Relaxed structures from a DFT study of an O vacancy near the interface of SiO2 on Si(110)

They can include metastable forms and reference structures, such as a clean host or a free molecule. Learned potentials proposed many of the starting structures, and made any amorphous part.

A periodic cell (H6O72Si152, charge +2), relaxed in r2SCAN:
230
Lattice="10.8886 0 0 0 11.5491 0 -0.1241 0.8352 31.0585" pbc="T T T"
Si 1.467 4.037 0.529
Si 1.489 0.276 0.555
Si 7.933 2.077 0.605
Si 7.95 6.04 0.604
Si 1.431 7.85 0.601
Si 2.719 9.819 0.645
Si 2.895 2.16 0.737
Si 2.834 5.96 0.689
Si 8.03 9.877 0.736
Si 6.587 0.166 0.811
Si 6.686 4.072 0.809
Si 6.631 7.981 0.763
Si 0.007 0.233 2.45
Si 9.488 2.141 2.419
Si 0 4.058 2.427
Si 9.499 6.004 2.425
Si -0.008 7.906 2.499
Si 9.51 9.856 2.562
Si 5.318 0.199 2.745
Si 5.4 4.069 2.741
Si 4.045 5.999 2.695
Si 5.362 7.947 2.717
Si 3.959 9.844 2.654
Si 4.031 2.173 2.764
Si 8.168 2.142 4.424
Si 8.175 6 4.429
Si 1.274 0.239 4.47
Si 1.266 4.089 4.455
Si 1.275 7.926 4.497
Si 8.171 9.85 4.515
Si 6.794 0.229 4.552
Si 2.623 2.157 4.596
Si 6.817 4.086 4.572
Si 2.642 5.994 4.553
Si 6.802 7.937 4.554
Si 2.625 9.844 4.557
Si 10.846 0.228 6.429
Si 9.48 2.164 6.396
Si 10.838 4.082 6.409
Si 9.477 6.021 6.406
Si 10.845 7.924 6.448
Si 5.414 0.231 6.463
Si 4.039 2.17 6.475
Si 5.423 4.079 6.47
Si 4.041 6.013 6.454
Si 5.417 7.928 6.464
Si 4.036 9.866 6.452
Si 9.487 9.865 6.461
Si 8.132 2.157 8.341
Si 1.319 4.099 8.344
Si 8.127 6.012 8.345
Si 1.324 0.249 8.362
Si 6.758 0.246 8.389
Si 2.693 2.163 8.396
Si 6.763 4.097 8.397
Si 2.696 6.009 8.381
Si 1.325 7.947 8.377
Si 6.755 7.948 8.402
Si 2.697 9.859 8.393
Si 8.129 9.858 8.385
Si 4.042 2.178 10.324
Si 9.491 2.177 10.271
Si -0.031 4.095 10.277
Si 5.414 4.091 10.326
Si 4.046 6.03 10.313
Si 9.488 6.034 10.274
Si -0.022 7.941 10.314
Si 5.415 7.943 10.34
Si 4.04 9.878 10.337
Si 9.494 9.876 10.307
Si -0.026 11.788 10.301
Si 5.412 11.789 10.32
Si 2.681 2.171 12.241
Si 8.138 2.17 12.202
Si 1.323 4.117 12.211
Si 6.775 4.111 12.245
Si 2.698 6.027 12.236
Si 8.139 6.029 12.204
Si 8.153 9.872 12.241
Si 1.32 11.801 12.244
Si 6.774 11.799 12.236
Si 1.325 7.961 12.263
Si 6.773 7.971 12.275
Si 2.696 9.872 12.279
Si 4.061 2.176 14.144
Si 9.512 2.184 14.108
Si -0.027 4.106 14.138
Si 9.49 6.05 14.128
Si 4.078 6.058 14.147
Si 5.415 4.095 14.172
Si -0.023 7.955 14.203
Si 5.42 7.976 14.218
Si 4.029 9.893 14.239
Si 9.493 9.883 14.182
Si -0.023 11.799 14.183
Si 5.418 11.802 14.161
Si 8.217 2.189 16.048
Si 1.448 4.106 15.979
Si 8.079 6.04 16.001
Si 2.717 6.055 16.046
Si 2.766 2.155 16.09
Si 6.781 4.089 16.087
Si 8.09 9.895 16.073
Si 1.316 11.843 16.131
Si 6.784 11.849 16.068
Si 1.29 7.961 16.179
Si 6.709 7.985 16.202
Si 2.664 9.886 16.193
Si 9.502 5.949 17.838
Si 0.18 4.195 17.9
Si 4.111 2.178 18.035
Si 9.634 2.331 17.961
Si 4.029 5.985 17.991
Si 10.693 7.963 18.046
Si 9.423 9.965 17.991
Si 5.448 11.789 18.004
Si 5.454 4.104 18.055
Si -0.036 11.822 18.089
Si 5.293 7.936 18.171
Si 3.984 9.967 18.181
O 8.564 2.766 19.134
O 8.57 5.521 19.13
H 3.2 2.162 19.218
O 1.008 4.354 19.327
O 3.085 5.968 19.329
O 6.421 11.701 19.319
O 6.362 4.139 19.434
O 8.521 10.084 19.363
O 0.883 11.624 19.436
O 6.116 7.675 19.584
O 3.137 10.281 19.566
Si 7.953 4.146 19.742
Si 1.916 5.346 20.251
Si 0.299 7.947 20.347
Si 7.421 10.856 20.266
Si 1.795 10.686 20.407
O 1.045 6.582 20.824
O 1.068 9.298 20.804
H 9.849 7.969 20.96
Si 6.139 8.172 21.122
O 6.648 9.711 21.107
O 8.348 4.132 21.279
O 8.079 11.934 21.265
O 2.541 4.528 21.477
O 4.668 8.151 21.807
O 2.032 11.504 21.765
O 7.044 7.2 22.061
O 3.17 2.151 22.444
O 5.006 4.043 22.39
Si 3.413 3.745 22.571
Si 8.803 4.613 22.738
Si 7.739 0.884 22.771
O 6.638 2.057 22.825
O 9.253 6.177 22.803
Si 2.176 1.004 22.997
O 10.058 3.742 23.236
Si 8.151 7.281 23.259
Si 6.133 3.469 23.423
Si 4.498 8.366 23.406
O 8.468 8.876 23.402
O 9.106 1.309 23.483
O 0.79 1.691 23.473
O 7.085 11.201 23.542
O 7.447 4.398 23.614
O 3.229 9.31 23.673
Si 10.277 2.302 23.952
O 5.867 8.995 24.024
O 2.999 4.167 24.088
O 4.222 6.961 24.167
Si 7.304 9.75 24.157
O 2.803 11.794 24.29
H 0.508 9.245 24.706
O 7.824 6.864 24.81
O 0.929 10.101 24.804
Si 2.537 10.27 24.783
O 5.393 3.374 24.874
Si 3.944 3.909 25.391
O 10.142 2.522 25.558
O 1.987 6.91 25.626
Si 3.629 6.816 25.684
O 7.706 9.961 25.707
O 10.266 7.112 25.893
Si 8.786 6.445 26.047
O 9.022 4.846 26.1
O 4.053 5.322 26.198
O 3.214 9.942 26.234
O 3.273 2.769 26.312
H 5.952 11.727 26.359
Si 9.447 3.408 26.712
Si 0.782 7.015 26.694
Si 6.651 10.519 26.813
Si 4.106 8.768 26.947
O 5.624 9.305 27.072
O 8.129 2.716 27.377
O 8.1 6.994 27.406
O 1.371 1.313 27.541
O 0.99 8.334 27.592
Si 2.637 2.305 27.707
O 0.841 5.786 27.724
O 10.447 3.578 27.981
O 7.44 10.855 28.188
O 9.848 12.011 28.301
O 2.14 3.625 28.519
O 3.741 8.468 28.522
O 9.664 9.41 28.479
O 3.726 1.495 28.6
Si 0.754 4.454 28.606
Si 0.527 12.112 28.693
Si 7.491 3.264 28.758
O 7.547 4.863 28.754
Si 7.443 6.456 28.768
Si 0.349 9.173 28.791
Si 8.902 10.797 28.824
O 5.939 2.841 28.861
O 5.883 6.886 28.872
O 1.102 10.606 28.884
Si 4.728 7.76 29.593
Si 4.796 2.05 29.666
O 0.651 1.307 30.138
O 8.311 2.767 30.086
O 8.289 6.981 30.068
O 0.493 4.819 30.169
O 0.491 8.464 30.244
O 8.81 10.894 30.44
O 5.492 0.865 30.527
O 3.79 6.8 30.503
O 5.469 8.857 30.537
H 3.559 10.652 30.579
O 4.004 3.022 30.698
H 5.606 4.934 30.738

A periodic cell (H6O72Si152, charge +1, net moment 1 μB), relaxed in r2SCAN:
230
Lattice="10.8886 0 0 0 11.5491 0 -0.1241 0.8352 31.0585" pbc="T T T"
Si 1.661 4.094 0.457
Si 1.457 0.262 0.645
Si 7.858 2.143 0.581
Si 7.901 5.995 0.633
Si 2.947 6.123 0.57
Si 2.909 2.094 0.712
Si 1.422 7.86 0.721
Si 6.711 0.094 0.77
Si 2.695 9.833 0.776
Si 6.578 4.081 0.87
Si 6.735 8 0.932
Si 8.168 9.822 0.874
Si 9.493 2.201 2.362
Si 0.091 4.091 2.36
Si 9.517 5.979 2.411
Si 10.871 0.286 2.502
Si 4.087 6.016 2.639
Si 10.866 7.909 2.572
Si 5.398 0.188 2.701
Si 4.086 2.139 2.721
Si 4.009 9.848 2.719
Si 9.573 9.88 2.691
Si 5.377 4.08 2.819
Si 5.391 7.956 2.805
Si 8.202 2.186 4.414
Si 1.313 4.1 4.43
Si 8.2 6.007 4.447
Si 1.298 0.271 4.494
Si 6.84 0.257 4.545
Si 2.666 6.02 4.514
Si 1.308 7.931 4.529
Si 2.661 2.172 4.563
Si 6.845 4.096 4.606
Si 6.847 7.94 4.616
Si 2.631 9.878 4.588
Si 8.182 9.877 4.586
Si -0.024 0.271 6.45
Si 9.514 2.197 6.397
Si -0.011 4.114 6.398
Si 4.072 6.039 6.43
Si 9.514 6.035 6.412
Si 5.44 0.275 6.455
Si 4.07 2.202 6.463
Si 5.445 4.118 6.493
Si -0.02 7.955 6.471
Si 5.437 7.962 6.501
Si 4.069 9.899 6.467
Si 9.524 9.891 6.503
Si 8.151 2.21 8.34
Si 1.353 4.133 8.335
Si 1.361 0.285 8.369
Si 6.792 0.289 8.386
Si 2.713 2.209 8.387
Si 6.794 4.134 8.407
Si 2.717 6.052 8.365
Si 8.149 6.056 8.351
Si 1.365 7.981 8.385
Si 6.792 7.983 8.425
Si 2.721 9.907 8.403
Si 8.146 9.908 8.409
Si -0.004 0.296 10.297
Si 5.434 0.299 10.314
Si 4.07 2.223 10.312
Si 9.522 2.221 10.261
Si -0.01 4.149 10.271
Si 5.431 4.146 10.326
Si 4.075 6.073 10.3
Si 9.52 6.079 10.276
Si 0.001 7.996 10.316
Si 4.079 9.921 10.334
Si 9.528 9.92 10.313
Si 5.437 7.995 10.356
Si 2.699 2.237 12.229
Si 8.158 2.233 12.189
Si 1.349 4.172 12.208
Si 6.803 4.164 12.237
Si 2.716 6.09 12.224
Si 8.161 6.09 12.21
Si 8.169 9.931 12.236
Si 1.352 11.854 12.231
Si 6.805 11.852 12.227
Si 1.355 8.014 12.255
Si 6.8 8.019 12.287
Si 2.719 9.934 12.266
Si 4.084 2.236 14.133
Si 9.538 2.245 14.095
Si -0.008 4.174 14.139
Si 4.099 6.118 14.136
Si 9.517 6.108 14.131
Si 5.431 4.166 14.158
Si -0.007 8.024 14.193
Si 5.436 8.041 14.235
Si 9.512 9.939 14.171
Si 4.059 9.955 14.221
Si -0.011 11.864 14.158
Si 5.438 11.875 14.153
Si 8.233 2.266 16.033
Si 1.462 4.163 15.992
Si 2.721 6.12 16.034
Si 8.108 6.116 16.02
Si 2.772 2.217 16.075
Si 6.811 4.16 16.063
Si 8.095 9.963 16.059
Si 1.32 11.903 16.107
Si 6.808 11.918 16.067
Si 1.313 8.028 16.164
Si 6.728 8.044 16.234
Si 2.676 9.959 16.164
Si 9.643 2.406 17.942
Si 0.191 4.268 17.912
Si 9.52 6.012 17.864
Si 4.131 2.239 18.011
Si 5.467 4.167 18.003
Si 4.041 6.037 17.961
Si 10.705 8.05 18.037
Si 9.41 10.024 17.973
Si -0.06 11.895 18.041
Si 5.469 11.856 18.001
Si 3.998 10.039 18.136
Si 5.266 7.998 18.187
H 3.246 2.258 19.222
O 8.592 2.819 19.163
O 8.602 5.58 19.191
O 6.359 4.197 19.413
O 0.992 4.442 19.389
O 3.144 5.984 19.36
O 8.488 10.084 19.364
O 0.867 11.721 19.407
O 6.402 11.747 19.372
O 3.14 10.35 19.541
Si 7.944 4.195 19.718
O 5.916 7.709 19.715
Si 1.906 5.474 20.231
Si 0.313 8.083 20.32
Si 1.8 10.791 20.334
Si 7.397 10.851 20.259
O 1.098 6.735 20.832
O 1.068 9.438 20.851
H 9.891 8.077 21.002
Si 6.006 8.254 21.216
O 6.611 9.75 21.165
O 8.227 4.146 21.301
O 8.086 11.857 21.334
O 2.492 4.721 21.575
O 2.081 11.684 21.671
O 4.566 8.359 22.009
O 6.888 7.261 22.188
O 4.982 4.117 22.451
Si 3.389 3.899 22.564
O 6.54 2.001 22.726
O 3.057 2.348 22.688
Si 8.738 4.629 22.724
Si 7.663 0.832 22.787
O 9.154 6.2 22.782
Si 2.077 1.077 22.96
O 10.004 3.772 23.244
Si 8.08 7.307 23.296
O 0.655 1.668 23.446
Si 6.134 3.408 23.37
O 8.406 8.902 23.489
O 8.964 1.359 23.558
Si 4.464 8.41 23.619
O 7.418 4.331 23.665
O 7.013 11.204 23.67
Si 10.171 2.328 23.964
O 3.078 4.445 24.214
O 4.235 6.871 24.156
O 3.24 9.275 24.191
O 2.705 11.825 24.212
O 5.84 8.947 24.251
Si 7.249 9.745 24.285
H 0.419 9.634 24.469
O 5.385 3.168 24.826
O 7.858 6.852 24.856
Si 2.463 10.44 24.999
Si 3.292 5.993 25.071
O 0.906 10.053 25.182
Si 4.038 3.658 25.5
O 1.981 6.769 25.504
O 10.105 2.529 25.575
O 7.626 9.91 25.843
O 10.316 7.151 25.998
O 9.148 4.893 26.122
Si 8.828 6.476 26.1
O 3.286 2.459 26.236
O 4.034 5.11 26.243
H 7.672 0.799 26.459
O 3.018 10.661 26.512
Si 0.859 6.91 26.702
Si 9.458 3.441 26.75
Si 7.125 11.066 26.863
O 5.504 11.2 26.908
O 8.059 2.907 27.363
O 8.098 6.976 27.432
O 1.287 1.128 27.508
O 1.023 5.534 27.51
Si 2.59 2.023 27.637
Si 4.138 10.82 27.628
O 1.211 8.113 27.708
O 10.496 3.481 27.998
O 3.764 0.943 28.409
O 2.236 3.377 28.413
O 9.806 9.226 28.446
O 7.527 10.599 28.358
O 9.836 11.825 28.405
Si 0.878 4.31 28.547
O 5.788 2.637 28.635
O 6.924 4.973 28.58
O 4.202 9.544 28.583
Si 7.247 3.398 28.68
Si 7.227 6.561 28.723
O 5.82 7.385 28.689
Si 0.478 9.016 28.836
Si 0.511 11.959 28.761
O 1.188 10.485 28.859
Si 9.005 10.534 28.974
Si 4.835 1.768 29.601
Si 4.815 8.332 29.553
O 8.112 3.022 29.992
O 8.122 6.863 30.041
O 0.719 1.22 30.132
O 0.711 4.806 30.054
O 3.663 7.404 30.221
O 0.539 8.41 30.315
O 5.651 12.222 30.411
O 3.859 2.651 30.483
O 8.999 10.578 30.57
O 5.651 9.111 30.665
H 3.495 10.701 30.675
H 5.447 4.978 30.819

A periodic cell (H6O72Si152, charge +1, net moment 1 μB), relaxed in r2SCAN:
230
Lattice="10.8886 0 0 0 11.5491 0 -0.1241 0.8352 31.0585" pbc="T T T"
Si 1.47 4.04 0.538
Si 1.49 0.277 0.567
Si 7.93 2.082 0.615
Si 7.947 6.042 0.612
Si 1.432 7.851 0.613
Si 2.89 2.163 0.746
Si 2.831 5.965 0.697
Si 2.716 9.823 0.656
Si 8.025 9.878 0.746
Si 6.59 0.167 0.818
Si 6.686 4.073 0.816
Si 6.633 7.979 0.771
Si 9.489 2.141 2.425
Si -0.003 4.063 2.433
Si 9.5 6.003 2.429
Si 0.003 0.237 2.457
Si 10.877 7.911 2.506
Si 9.511 9.855 2.568
Si 5.317 0.204 2.749
Si 5.396 4.075 2.747
Si 4.046 5.998 2.7
Si 5.359 7.952 2.721
Si 3.962 9.845 2.662
Si 4.032 2.173 2.769
Si 8.167 2.147 4.432
Si 8.173 6.004 4.434
Si 1.275 0.24 4.477
Si 1.267 4.09 4.462
Si 1.277 7.927 4.502
Si 8.169 9.854 4.521
Si 6.796 0.229 4.555
Si 2.62 2.162 4.6
Si 6.819 4.085 4.574
Si 2.639 6 4.557
Si 6.803 7.937 4.555
Si 2.622 9.85 4.56
Si 10.844 0.234 6.434
Si 9.481 2.163 6.402
Si 10.835 4.088 6.414
Si 9.478 6.021 6.409
Si 5.413 0.236 6.464
Si 4.04 2.17 6.477
Si 5.422 4.084 6.472
Si 4.042 6.012 6.455
Si 5.415 7.933 6.465
Si 10.843 7.93 6.451
Si 4.038 9.865 6.453
Si 9.488 9.865 6.464
Si 8.129 2.163 8.343
Si 1.321 4.099 8.346
Si 8.125 6.018 8.347
Si 1.328 0.248 8.363
Si 6.76 0.247 8.391
Si 2.692 2.168 8.397
Si 6.764 4.097 8.398
Si 2.695 6.014 8.382
Si 1.329 7.946 8.376
Si 6.757 7.948 8.401
Si 2.696 9.864 8.393
Si 8.127 9.863 8.386
Si 4.044 2.178 10.323
Si 9.493 2.176 10.27
Si -0.033 4.1 10.277
Si 5.412 4.096 10.325
Si 4.048 6.03 10.312
Si 9.49 6.034 10.273
Si -0.023 7.946 10.312
Si 5.414 7.948 10.339
Si 4.043 9.877 10.335
Si 9.497 9.875 10.304
Si -0.027 11.793 10.298
Si 5.41 11.794 10.319
Si 2.679 2.176 12.238
Si 8.138 2.174 12.2
Si 1.324 4.117 12.209
Si 6.778 4.11 12.242
Si 2.697 6.032 12.234
Si 8.14 6.033 12.204
Si 8.154 9.876 12.236
Si 1.323 11.8 12.239
Si 6.779 11.797 12.232
Si 1.327 7.96 12.259
Si 6.776 7.97 12.271
Si 2.696 9.877 12.274
Si 4.065 2.174 14.137
Si 9.516 2.182 14.105
Si -0.027 4.109 14.136
Si 9.494 6.048 14.127
Si 4.08 6.058 14.143
Si 5.414 4.098 14.167
Si -0.023 7.959 14.199
Si 5.419 7.98 14.213
Si 4.032 9.892 14.231
Si 9.496 9.881 14.176
Si -0.023 11.801 14.177
Si 5.418 11.806 14.153
Si 8.217 2.191 16.043
Si 1.452 4.102 15.974
Si 8.081 6.043 16.001
Si 2.717 6.056 16.042
Si 2.767 2.157 16.081
Si 6.787 4.088 16.079
Si 8.089 9.898 16.067
Si 1.319 11.841 16.125
Si 6.786 11.848 16.062
Si 1.294 7.959 16.172
Si 6.711 7.984 16.195
Si 2.665 9.887 16.186
Si 9.507 5.945 17.834
Si 0.182 4.195 17.891
Si 4.116 2.178 18.025
Si 9.639 2.329 17.953
Si 5.458 4.104 18.042
Si 4.034 5.982 17.983
Si 10.693 7.965 18.038
Si 9.425 9.964 17.981
Si 5.448 11.789 17.996
Si -0.037 11.822 18.079
Si 5.292 7.936 18.162
Si 3.987 9.967 18.172
O 8.575 2.763 19.137
O 8.578 5.519 19.134
H 3.208 2.171 19.211
O 1.01 4.348 19.323
O 3.096 5.959 19.33
O 6.417 11.698 19.319
O 6.367 4.134 19.426
O 8.526 10.086 19.36
O 0.88 11.62 19.433
O 6.116 7.672 19.58
O 3.142 10.284 19.563
Si 7.957 4.143 19.734
Si 1.918 5.342 20.242
Si 0.303 7.944 20.333
Si 7.422 10.854 20.258
Si 1.796 10.683 20.397
O 1.051 6.579 20.817
O 1.074 9.293 20.8
H 9.859 7.967 20.96
Si 6.143 8.17 21.115
O 6.654 9.708 21.106
O 8.336 4.128 21.278
O 8.074 11.932 21.265
O 2.535 4.526 21.477
O 4.673 8.148 21.807
O 2.027 11.501 21.761
O 7.045 7.199 22.061
O 3.162 2.148 22.447
O 5 4.037 22.391
Si 3.406 3.743 22.569
Si 8.796 4.607 22.734
Si 7.733 0.879 22.769
O 6.631 2.051 22.83
O 9.251 6.17 22.804
Si 2.168 0.998 22.992
O 10.05 3.735 23.234
Si 8.152 7.277 23.258
Si 6.127 3.465 23.423
Si 4.503 8.362 23.404
O 8.471 8.872 23.402
O 9.097 1.304 23.489
O 0.782 1.683 23.473
O 7.08 11.194 23.541
O 7.441 4.392 23.615
O 3.236 9.309 23.671
Si 10.269 2.297 23.954
O 5.87 8.987 24.027
O 2.994 4.165 24.087
O 4.22 6.958 24.168
Si 7.306 9.745 24.156
O 2.794 11.789 24.288
H 0.514 9.227 24.707
O 7.826 6.861 24.81
O 0.929 10.087 24.797
Si 2.537 10.264 24.78
O 5.387 3.373 24.875
Si 3.937 3.907 25.391
O 10.137 2.522 25.559
O 1.985 6.915 25.629
Si 3.627 6.816 25.686
O 7.711 9.96 25.705
O 10.265 7.113 25.897
O 9.023 4.845 26.102
Si 8.785 6.445 26.052
O 4.047 5.32 26.198
O 3.213 9.939 26.232
O 3.267 2.766 26.312
H 5.961 11.728 26.357
Si 9.445 3.408 26.718
Si 0.781 7.016 26.699
Si 6.656 10.52 26.812
Si 4.108 8.768 26.95
O 5.626 9.307 27.062
O 8.128 2.716 27.382
O 8.097 6.995 27.407
O 1.369 1.314 27.546
O 0.99 8.332 27.6
Si 2.636 2.304 27.712
O 0.841 5.782 27.721
O 10.448 3.579 27.983
O 7.443 10.853 28.186
O 9.848 12.011 28.308
O 2.141 3.627 28.517
O 3.746 8.472 28.522
O 9.666 9.411 28.477
O 3.728 1.495 28.6
Si 0.755 4.455 28.613
O 7.541 4.863 28.742
Si 0.527 12.114 28.703
Si 7.486 3.264 28.765
Si 7.44 6.457 28.773
Si 0.349 9.174 28.799
Si 8.903 10.795 28.833
O 5.934 2.842 28.859
O 5.88 6.89 28.87
O 1.103 10.607 28.881
Si 4.728 7.763 29.601
Si 4.794 2.052 29.673
O 0.653 1.309 30.144
O 8.307 2.77 30.09
O 8.288 6.975 30.07
O 0.496 4.824 30.171
O 0.489 8.47 30.251
O 8.808 10.886 30.445
O 5.495 0.87 30.529
O 3.785 6.804 30.504
O 5.472 8.861 30.537
H 3.552 10.649 30.586
O 3.995 3.022 30.697
H 5.61 4.94 30.742

A periodic cell (H6O72Si152, charge +1, net moment 1 μB), relaxed in r2SCAN:
230
Lattice="10.8886 0 0 0 11.5491 0 -0.1241 0.8352 31.0585" pbc="T T T"
Si 1.677 4.126 0.432
Si 2.945 6.182 0.527
Si 1.467 0.319 0.647
Si 7.878 2.188 0.57
Si 7.922 6.048 0.626
Si 2.942 2.137 0.698
Si 1.407 7.913 0.749
Si 6.7 0.152 0.797
Si 2.694 9.88 0.773
Si 6.6 4.13 0.864
Si 6.752 8.053 0.914
Si 8.164 9.896 0.88
Si 9.507 2.24 2.368
Si 0.105 4.131 2.352
Si 9.529 6.017 2.414
Si -0.003 0.326 2.51
Si 4.086 6.065 2.611
Si 10.874 7.947 2.608
Si 5.39 0.236 2.72
Si 4.091 2.189 2.725
Si 4.013 9.889 2.715
Si 9.585 9.92 2.691
Si 5.385 4.131 2.808
Si 5.402 7.999 2.788
Si 8.203 2.217 4.416
Si 1.31 4.129 4.429
Si 8.206 6.033 4.442
Si 1.304 0.298 4.505
Si 2.674 6.049 4.499
Si 6.84 0.284 4.555
Si 2.663 2.206 4.565
Si 6.84 4.127 4.604
Si 1.313 7.96 4.555
Si 6.848 7.966 4.607
Si 2.64 9.905 4.588
Si 8.186 9.905 4.583
Si 9.508 2.206 6.397
Si -0.018 4.128 6.396
Si 4.065 6.044 6.426
Si 9.509 6.048 6.418
Si 5.435 0.287 6.458
Si 10.861 0.284 6.453
Si 4.064 2.21 6.465
Si 5.439 4.127 6.492
Si -0.026 7.969 6.485
Si 5.432 7.969 6.492
Si 4.067 9.905 6.47
Si 9.518 9.902 6.506
Si 8.142 2.205 8.339
Si 1.341 4.128 8.339
Si 1.348 0.279 8.376
Si 6.778 0.281 8.392
Si 2.705 2.205 8.387
Si 6.78 4.127 8.414
Si 2.71 6.049 8.362
Si 8.138 6.052 8.352
Si 1.352 7.973 8.396
Si 6.774 7.974 8.426
Si 2.712 9.902 8.404
Si 8.133 9.901 8.407
Si 5.415 0.279 10.318
Si 4.053 2.203 10.319
Si 9.504 2.201 10.268
Si -0.028 4.131 10.27
Si 5.415 4.127 10.331
Si 4.057 6.052 10.302
Si 9.501 6.057 10.277
Si -0.017 7.977 10.32
Si 4.058 9.901 10.343
Si 9.506 9.898 10.318
Si -0.023 11.824 10.302
Si 5.418 7.977 10.358
Si 2.673 2.201 12.23
Si 8.136 2.2 12.195
Si 1.324 4.136 12.207
Si 6.78 4.129 12.246
Si 2.693 6.057 12.223
Si 8.138 6.058 12.207
Si 8.149 9.899 12.242
Si 1.324 11.818 12.242
Si 6.782 11.817 12.233
Si 1.33 7.981 12.262
Si 6.777 7.986 12.295
Si 2.695 9.902 12.275
Si 4.054 2.185 14.131
Si 9.508 2.198 14.104
Si -0.036 4.128 14.134
Si 4.073 6.072 14.135
Si 9.489 6.063 14.128
Si 5.4 4.115 14.161
Si -0.032 7.98 14.196
Si 5.411 7.995 14.243
Si 4.03 9.907 14.231
Si 9.485 9.894 14.18
Si -0.037 11.819 14.171
Si 5.409 11.827 14.152
Si 8.193 2.206 16.038
Si 1.44 4.11 15.975
Si 2.701 6.069 16.029
Si 8.065 6.053 16
Si 2.748 2.166 16.074
Si 6.767 4.101 16.073
Si 8.059 9.908 16.063
Si 1.294 11.85 16.122
Si 6.766 11.859 16.07
Si 1.287 7.972 16.163
Si 6.695 7.987 16.245
Si 2.649 9.906 16.178
Si 9.491 5.937 17.824
Si 9.61 2.335 17.946
Si 0.163 4.189 17.888
Si 4.095 2.188 18.02
Si 5.43 4.118 18.029
Si 4.005 5.995 17.973
Si 10.66 7.969 18.009
Si 9.375 9.957 17.978
Si 5.431 11.804 18.012
Si 10.8 11.82 18.061
Si 5.244 7.947 18.221
Si 3.964 9.981 18.165
O 8.557 5.532 19.135
H 3.185 2.193 19.205
O 8.562 2.772 19.15
O 0.987 4.321 19.334
O 3.042 5.978 19.31
O 6.34 4.143 19.418
O 8.454 10.036 19.359
O 0.83 11.611 19.419
O 6.393 11.714 19.352
O 3.099 10.272 19.558
Si 7.929 4.154 19.719
O 5.903 7.68 19.735
Si 1.876 5.353 20.222
Si 0.238 7.927 20.293
Si 7.381 10.829 20.267
Si 1.735 10.651 20.357
O 0.98 6.566 20.802
O 1.019 9.267 20.785
H 9.796 7.958 20.931
Si 6.008 8.228 21.246
O 6.582 9.739 21.163
O 8.277 4.146 21.278
O 8.087 11.852 21.302
O 2.524 4.595 21.488
O 1.931 11.439 21.751
O 4.585 8.294 22.052
O 3.101 2.132 22.218
O 6.943 7.265 22.183
O 4.982 4.004 22.374
Si 3.384 3.701 22.486
Si 8.747 4.635 22.72
Si 7.741 0.847 22.779
O 6.644 2.025 22.768
O 9.189 6.201 22.777
Si 2.117 1.03 22.869
O 10.007 3.774 23.233
Si 8.128 7.314 23.3
O 0.762 1.737 23.412
Si 6.127 3.423 23.377
O 9.099 1.311 23.488
O 8.475 8.907 23.482
O 7.406 4.387 23.624
Si 4.52 8.4 23.669
O 7.106 11.219 23.668
Si 10.251 2.334 23.93
O 2.962 3.953 24.048
O 5.918 8.985 24.22
O 3.329 9.345 24.195
O 2.798 11.895 24.173
O 4.313 6.925 24.325
Si 7.326 9.761 24.279
H 0.541 9.587 24.421
O 5.393 3.235 24.826
O 7.916 6.881 24.867
Si 2.523 10.512 24.958
O 0.953 10.147 25.083
Si 3.922 3.687 25.326
O 10.13 2.527 25.548
O 2.106 7.013 25.711
Si 3.693 6.627 25.807
O 7.68 9.947 25.849
O 10.366 7.202 26.03
O 9.208 4.918 26.112
Si 8.893 6.502 26.1
O 3.344 2.465 26.243
O 3.938 5.055 26.19
H 7.654 0.875 26.335
O 3.007 10.724 26.509
Si 9.509 3.457 26.719
Si 0.899 7.004 26.781
Si 7.131 11.148 26.789
O 5.508 11.233 26.826
O 8.11 2.944 27.366
O 8.147 6.983 27.441
O 1.335 1.167 27.549
Si 2.636 2.081 27.609
O 1.034 5.604 27.568
Si 4.161 10.874 27.586
O 1.129 8.166 27.873
O 10.548 3.491 27.971
O 7.504 10.788 28.328
O 3.809 0.972 28.422
O 2.271 3.413 28.434
O 9.845 11.949 28.398
Si 0.909 4.338 28.535
O 9.727 9.342 28.496
O 6.959 5 28.625
O 4.247 9.611 28.569
O 5.847 2.65 28.669
Si 7.293 3.425 28.675
Si 7.271 6.588 28.724
O 5.869 7.424 28.715
Si 0.518 12.045 28.784
Si 0.382 9.104 28.928
O 1.132 10.552 28.962
Si 8.968 10.694 28.961
Si 4.841 8.39 29.524
Si 4.857 1.79 29.592
O 8.155 3.049 30.002
O 0.708 4.799 30.064
O 8.163 6.898 30.052
O 0.7 1.307 30.167
O 3.674 7.476 30.203
O 0.396 8.518 30.425
O 3.897 2.684 30.495
O 5.653 12.259 30.455
O 8.956 10.761 30.562
O 5.66 9.162 30.662
H 3.498 10.723 30.677
H 5.459 5.029 30.826
